Relaxed crystal structures

CaZnOS (P63mc), relaxed in r2SCAN:
{"group": "P6_3mc", "cell": {"a": 3.75, "c": 11.333}, "sites": [["Ca", "2b", "1/3", "2/3", 0], ["Zn", "2a", 0, 0, 0.229], ["O", "2a", 0, 0, 0.0616], ["S", "2b", "1/3", "2/3", 0.3107]]}

Cu2ZnGeS4 (I-42m), relaxed in r2SCAN:
{"group": "I-42m", "cell": {"a": 5.28, "c": 10.627}, "sites": [["Cu", "4d", 0, 0.5, 0.25], ["Zn", "2a", 0, 0, 0], ["Ge", "2b", 0, 0, 0.5], ["S", "8i", 0.2422, 0.2422, 0.3731]]}

Ag2ZnSnS4 (I-42m), relaxed in r2SCAN:
{"group": "I-42m", "cell": {"a": 5.482, "c": 12.202}, "sites": [["Ag", "4d", 0, 0.5, 0.25], ["Zn", "2a", 0, 0, 0], ["Sn", "2b", 0, 0, 0.5], ["S", "8i", 0.2442, 0.2442, 0.1145]]}

YZnPO (R-3m), relaxed in r2SCAN:
{"group": "R-3m", "cell": {"a": 3.875, "c": 30.299}, "sites": [["Y", "6c", 0, 0, 0.1203], ["Zn", "6c", 0, 0, 0.3037], ["P", "6c", 0, 0, 0.3877], ["O", "6c", 0, 0, 0.1945]]}

ZnS (F-43m), relaxed in r2SCAN:
{"group": "F-43m", "cell": {"a": 5.39}, "sites": [["Zn", "4a", 0, 0, 0], ["S", "4c", 0.25, 0.25, 0.25]]}

ZnSe (P63mc), relaxed in r2SCAN:
{"group": "P6_3mc", "cell": {"a": 4, "c": 6.57}, "sites": [["Zn", "2b", "1/3", "2/3", 0], ["Se", "2b", "1/3", "2/3", 0.374]]}

Cu2ZnSiTe4 (I-42m), relaxed in r2SCAN:
{"group": "I-42m", "cell": {"a": 5.979, "c": 11.9}, "sites": [["Cu", "4d", 0, 0.5, 0.25], ["Zn", "2a", 0, 0, 0], ["Si", "2b", 0, 0, 0.5], ["Te", "8i", 0.2418, 0.2418, 0.3705]]}

ZnTe (P63mc), relaxed in r2SCAN:
{"group": "P6_3mc", "cell": {"a": 4.312, "c": 7.101}, "sites": [["Zn", "2b", "1/3", "2/3", 0], ["Te", "2b", "1/3", "2/3", 0.3735]]}
